Relaxed crystal structures

CsNi3Ag5 (P4/nmm), relaxed in r2SCAN:
{"group": "P4/nmm", "origin": 2, "cell": {"a": 3.485, "c": 28.513}, "sites": [["Cs", "2c", 0.25, 0.25, 0.223], ["Ni", "2c", 0.25, 0.25, -0.0001], ["Ni", "4f", 0.75, 0.25, 0.0595], ["Ag", "2c", 0.25, 0.25, 0.3706], ["Ag", "2c", 0.25, 0.25, 0.474], ["Ag", "2c", 0.25, 0.25, 0.5761], ["Ag", "2c", 0.25, 0.25, 0.6768], ["Ag", "2c", 0.25, 0.25, 0.8721]]}

CsNi3Ag5 (P6/mmm), relaxed in r2SCAN:
{"group": "P6/mmm", "cell": {"a": 4.996, "c": 9.343}, "sites": [["Cs", "1a", 0, 0, 0], ["Ni", "3g", 0.5, 0, 0.5], ["Ag", "1b", 0, 0, 0.5], ["Ag", "4h", "1/3", "2/3", 0.2668]]}

CsNi3Ag5 (P3), relaxed in r2SCAN:
{"group": "P3", "cell": {"a": 4.952, "c": 40.802}, "sites": [["Ni", "1a", 0, 0, 0], ["Ni", "3d", 0.5, 0, 0], ["Ni", "1b", "1/3", "2/3", 0.0499], ["Ni", "3d", 0.8243, 0.1573, 0.0481], ["Ni", "1c", "2/3", "1/3", 0.9501], ["Ni", "3d", 0.1758, 0.8426, 0.9519], ["Ag", "3d", 0.333, -0.0055, 0.1066], ["Ag", "3d", 0.6637, -0.003, 0.1654], ["Ag", "1a", 0, 0, 0.222], ["Ag", "1c", "2/3", "1/3", 0.222], ["Cs", "1b", "1/3", "2/3", 0.282], ["Cs", "1c", "2/3", "1/3", 0.4046], ["Cs", "1a", 0, 0, 0.5182], ["Cs", "1b", "1/3", "2/3", 0.6383], ["Ag", "3d", 0.6706, 0.0039, 0.7166], ["Ag", "1a", 0, 0, 0.776], ["Ag", "1b", "1/3", "2/3", 0.7755], ["Ag", "1c", "2/3", "1/3", 0.7759], ["Ag", "3d", 0.333, -0.0006, 0.8344], ["Ag", "3d", 0.667, 0.0052, 0.8933]]}
